Relaxed structures: Pnma NiSi(111) on R-3m LaCuO2(01-12)

3 cells of NiSi(111) on 5 of LaCuO2(01-12), with [1-10] along [01-1-1]; the film is strained by +3.3% and −1.4% in the plane and −0.4% along its normal. The learned potential PET-MAD placed the film on the substrate, for up to three pairs of terminations. DFT then relaxed up to 6 Å on each side of the interface, with the rest of the substrate held and the rest of the film rigid, and the same atoms of each slab alone.

The interface (30 Cu, 30 La, 60 Ni, 60 O and 60 Si atoms), relaxed in r2SCAN+rVV10:
240
Lattice="0 6.0539 0 -19.1595 0 0 0 0 43.2" pbc="T T F"
O -19.156 4.649 7.066
O -15.324 4.649 7.066
O -11.492 4.649 7.066
O -7.66 4.649 7.066
O -3.828 4.649 7.066
Cu -19.153 2.964 7.642
Cu -15.321 2.964 7.642
Cu -11.489 2.964 7.642
Cu -7.657 2.964 7.642
Cu -3.825 2.964 7.642
La -17.24 5.849 7.55
La -13.408 5.849 7.55
La -9.576 5.849 7.55
La -5.744 5.849 7.55
La -1.912 5.849 7.55
O -19.154 1.242 8.145
O -15.322 1.242 8.145
O -11.491 1.242 8.145
O -7.659 1.242 8.145
O -3.827 1.242 8.145
O -17.238 5.856 9.9
O -13.407 5.856 9.9
O -9.575 5.856 9.9
O -5.743 5.856 9.9
O -1.911 5.856 9.9
La -15.327 1.182 10.544
La -11.495 1.182 10.544
La -7.663 1.182 10.544
La -3.832 1.182 10.544
La 0 1.182 10.544
Cu -17.239 4.185 10.569
Cu -13.408 4.185 10.569
Cu -9.576 4.185 10.569
Cu -5.744 4.185 10.569
Cu -1.912 4.185 10.569
O -17.243 2.508 11.214
O -13.411 2.508 11.214
O -9.579 2.508 11.214
O -5.747 2.508 11.214
O -1.915 2.508 11.214
O -15.328 1.064 12.978
O -11.496 1.064 12.978
O -7.664 1.064 12.978
O -3.832 1.064 12.978
O 0 1.064 12.978
La -17.244 2.416 13.635
La -13.412 2.416 13.635
La -9.58 2.416 13.635
La -5.748 2.416 13.635
La -1.916 2.416 13.635
Cu -15.328 5.443 13.635
Cu -11.496 5.443 13.635
Cu -7.664 5.443 13.635
Cu -3.832 5.443 13.635
Cu 0 5.443 13.635
O -15.328 3.768 14.293
O -11.496 3.768 14.293
O -7.664 3.768 14.293
O -3.832 3.768 14.293
O 0 3.768 14.293
O -17.244 2.276 16.067
O -13.412 2.276 16.067
O -9.58 2.276 16.067
O -5.748 2.276 16.067
O -1.916 2.276 16.067
Cu -17.244 0.602 16.724
Cu -13.412 0.602 16.724
Cu -9.58 0.602 16.724
Cu -5.748 0.602 16.724
Cu -1.916 0.602 16.724
La -15.328 3.629 16.724
La -11.496 3.629 16.724
La -7.664 3.629 16.724
La -3.832 3.629 16.724
La 0 3.629 16.724
O -17.244 4.981 17.382
O -13.412 4.981 17.382
O -9.58 4.981 17.382
O -5.748 4.981 17.382
O -1.916 4.981 17.382
O -11.56 3.362 19.135
O -7.588 3.367 19.132
O -15.345 3.487 19.16
O -3.796 3.512 19.166
O -0.015 3.573 19.155
Cu -7.644 1.638 19.542
Cu -11.488 1.645 19.616
Cu 0 1.875 19.625
Cu -15.353 1.81 19.765
Cu -3.825 1.84 19.774
La -17.221 4.847 19.816
La -13.384 4.824 19.792
La -5.759 4.802 19.803
La -1.925 4.888 19.833
La -9.589 4.484 19.992
O -7.753 6.042 20.221
O -19.139 0.228 20.273
O -11.385 6.051 20.306
O -15.338 0.16 20.444
O -3.853 0.196 20.457
O -13.372 4.983 22.157
O -5.738 5.012 22.224
O -17.352 5.071 22.232
O -1.813 5.144 22.234
O -9.562 4.934 22.377
La -7.776 0.528 22.547
O -9.631 1.888 22.495
La -19.09 0.624 22.585
La -11.39 0.387 22.7
La -15.279 0.144 22.842
La -3.877 0.297 22.833
O -13.466 1.623 23.026
Cu -5.823 3.407 23.038
Cu -13.503 3.458 23.133
O -5.79 1.622 23.334
O -1.869 1.89 23.497
Cu -1.284 3.946 23.62
Cu -9.603 3.405 23.727
O -17.089 1.69 23.781
Cu -17.738 4.146 23.835
Ni -13.633 1.825 24.939
Ni -7.37 3.856 24.941
Si -1.639 1.825 25.179
Ni -0.944 5.689 25.19
Si -17.164 2.26 25.345
Si -14.097 3.992 25.348
Ni -6.242 1.617 25.524
Ni -19.126 3.434 25.642
Si -5.232 3.881 25.601
Si -10.81 4.249 25.57
Si -7.863 5.916 25.551
Si -18.047 5.548 25.724
Si -11.58 1.835 25.754
Si -8.598 2.216 25.823
Ni -12.5 5.692 25.786
Si -4.556 0.156 25.89
Ni -16.225 4.433 25.933
Ni -3.693 2.353 26.05
Si -2.245 4.104 26.043
Si -14.778 0.207 26.088
Ni -9.982 0.387 26.089
Ni -18.956 1.26 26.77
Ni -15.275 2.324 26.768
Ni -2.521 0.274 26.872
Ni -8.869 4.331 26.912
Ni -12.673 3.344 27.053
Ni -6.327 5.33 27.143
Si -6.616 1.515 27.765
Si -0.213 3.461 27.841
Si -13.021 5.548 27.922
Ni -17.836 5.296 28.022
Ni -11.492 1.243 28.056
Si -17.082 1.52 28.123
Ni -5.086 3.265 28.064
Si -3.257 1.94 28.246
Si -10.674 3.51 28.175
Si -16.027 3.944 28.195
Ni -8.854 2.159 28.271
Si -4.282 5.499 28.251
Si -9.665 5.973 28.275
Ni -15.254 0.182 28.363
Ni -2.435 4.194 28.377
Si -13.705 1.928 28.542
Si -0.867 5.972 28.5
Si -7.296 3.872 28.59
Ni -7.622 0.113 29.315
Ni -1.239 2.107 29.335
Ni -14.017 4.121 29.336
Ni -5.061 1.152 29.575
Ni -17.816 3.172 29.572
Ni -11.437 5.18 29.601
Si -11.773 1.356 30.323
Si -5.386 3.374 30.323
Si -18.159 5.392 30.323
Ni -16.622 1.081 30.513
Ni -10.236 3.099 30.513
Ni -3.849 5.117 30.513
Si -3.034 1.315 30.701
Si -8.402 1.786 30.668
Si -15.807 3.333 30.701
Si -2.016 3.803 30.668
Si -9.421 5.351 30.701
Si -14.789 5.821 30.668
Ni -1.202 0.003 30.858
Ni -13.975 2.021 30.858
Ni -7.588 4.039 30.858
Si -18.823 1.748 31.047
Si -12.437 3.766 31.047
Si -6.05 5.784 31.047
Ni -6.387 1.941 31.773
Ni 0 3.959 31.773
Ni -12.773 5.977 31.773
Ni -10.185 0.99 32.03
Ni -3.799 3.008 32.03
Ni -16.572 5.026 32.03
Si -16.93 1.178 32.802
Si -10.544 3.196 32.802
Si -4.157 5.214 32.802
Ni -2.609 0.912 32.972
Ni -15.382 2.93 32.972
Ni -8.996 4.948 32.972
Si -8.159 1.13 33.142
Si -1.772 3.148 33.142
Si -14.545 5.166 33.142
Si -13.56 1.613 33.151
Si -7.174 3.631 33.151
Si -0.787 5.649 33.151
Ni -19.109 1.842 33.355
Ni -12.723 3.86 33.355
Ni -6.336 5.878 33.355
Si -4.793 1.585 33.48
Si -17.567 3.603 33.48
Si -11.18 5.621 33.48
Ni -11.55 1.751 34.255
Ni -5.164 3.769 34.255
Ni -17.937 5.787 34.255
Ni -15.337 0.769 34.463
Ni -8.951 2.787 34.463
Ni -2.564 4.805 34.463
Si -2.912 0.913 35.334
Si -15.685 2.931 35.334
Si -9.299 4.949 35.334
Ni -7.865 0.729 35.399
Ni -1.479 2.747 35.399
Ni -14.252 4.765 35.399
Si -13.354 0.915 35.637
Ni -5.265 1.436 35.641
Si -6.968 2.933 35.637
Ni -18.038 3.454 35.641
Si -0.581 4.951 35.637
Ni -11.652 5.472 35.641
Si -19.072 1.231 35.782
Si -12.686 3.249 35.782
Si -6.299 5.267 35.782
Si -10.048 1.154 35.948
Si -3.662 3.172 35.948
Si -16.434 5.19 35.948
Ni -16.934 1.279 36.218
Ni -10.547 3.297 36.218
Ni -4.161 5.315 36.218

The strained slab of Pnma NiSi(111) alone (60 Ni and 60 Si atoms), relaxed in r2SCAN+rVV10:
120
Lattice="0 6.0539 0 -19.1595 0 0 0 0 25.6" pbc="T T F"
Ni -13.656 1.861 7.22
Ni -7.269 3.879 7.22
Ni -0.883 5.897 7.22
Si -1.389 1.982 7.475
Si -14.162 4 7.475
Si -7.776 6.018 7.475
Si -11.519 1.863 7.689
Si -5.133 3.881 7.689
Si -17.906 5.899 7.689
Si -4.457 0.193 7.806
Ni -6.161 1.686 7.844
Si -17.23 2.211 7.806
Ni -18.934 3.704 7.844
Si -10.844 4.229 7.806
Ni -12.547 5.722 7.844
Si -14.881 0.194 8.117
Ni -9.945 0.374 8.08
Si -8.495 2.212 8.117
Ni -3.559 2.392 8.08
Si -2.108 4.229 8.117
Ni -16.331 4.41 8.08
Ni -2.476 0.336 8.995
Ni -15.249 2.354 8.995
Ni -8.862 4.372 8.995
Ni -19.042 1.376 9.187
Ni -12.655 3.394 9.187
Ni -6.269 5.412 9.187
Si -6.609 1.551 9.992
Si -0.222 3.569 9.992
Si -12.995 5.587 9.992
Ni -11.465 1.302 10.123
Ni -5.078 3.32 10.123
Ni -17.851 5.338 10.123
Si -17.035 1.544 10.322
Si -3.253 2.004 10.32
Si -10.648 3.562 10.322
Si -16.026 4.022 10.32
Si -4.262 5.58 10.322
Si -9.64 6.04 10.32
Ni -15.208 0.216 10.486
Ni -8.822 2.234 10.486
Ni -2.435 4.252 10.486
Si -13.65 1.959 10.671
Si -7.264 3.977 10.671
Si -0.877 5.995 10.671
Ni -7.616 0.141 11.449
Ni -1.23 2.159 11.449
Ni -14.003 4.177 11.449
Ni -5.034 1.206 11.713
Ni -17.806 3.224 11.713
Ni -11.42 5.242 11.713
Si -11.757 1.405 12.439
Si -5.37 3.423 12.439
Si -18.143 5.441 12.439
Ni -16.606 1.13 12.629
Ni -10.219 3.148 12.629
Ni -3.833 5.166 12.629
Si -3.018 1.364 12.817
Si -8.386 1.835 12.785
Si -15.791 3.382 12.817
Si -2 3.853 12.785
Si -9.404 5.4 12.817
Si -14.772 5.871 12.785
Ni -1.185 0.052 12.974
Ni -13.958 2.07 12.974
Ni -7.572 4.088 12.974
Si -18.807 1.797 13.163
Si -12.42 3.815 13.163
Si -6.034 5.833 13.163
Ni -6.37 1.991 13.889
Ni -19.143 4.009 13.889
Ni -12.757 6.027 13.889
Ni -10.169 1.04 14.146
Ni -3.782 3.058 14.146
Ni -16.555 5.076 14.146
Si -16.914 1.228 14.918
Si -10.527 3.246 14.918
Si -4.141 5.263 14.918
Ni -2.593 0.961 15.089
Ni -15.366 2.979 15.089
Ni -8.979 4.997 15.089
Si -8.142 1.179 15.258
Si -13.544 1.662 15.267
Si -1.756 3.197 15.258
Si -7.157 3.68 15.267
Si -14.529 5.215 15.258
Si -0.771 5.698 15.267
Ni -19.093 1.891 15.471
Ni -12.706 3.909 15.471
Ni -6.32 5.927 15.471
Si -4.777 1.634 15.597
Si -17.55 3.652 15.597
Si -11.164 5.67 15.597
Ni -11.534 1.8 16.371
Ni -5.147 3.818 16.371
Ni -17.92 5.836 16.371
Ni -15.321 0.819 16.579
Ni -8.934 2.837 16.579
Ni -2.548 4.854 16.579
Ni -7.849 0.778 17.515
Si -2.896 0.962 17.451
Ni -1.462 2.796 17.515
Si -15.669 2.98 17.451
Ni -14.235 4.814 17.515
Si -9.282 4.998 17.451
Si -13.338 0.965 17.753
Ni -5.249 1.485 17.757
Si -6.951 2.983 17.753
Ni -18.022 3.503 17.757
Si -0.565 5.001 17.753
Ni -11.635 5.521 17.757
Si -19.056 1.28 17.898
Si -12.669 3.298 17.898
Si -6.283 5.316 17.898
Si -10.032 1.204 18.064
Si -3.645 3.222 18.064
Si -16.418 5.24 18.064
Ni -16.918 1.329 18.334
Ni -10.531 3.347 18.334
Ni -4.144 5.365 18.334
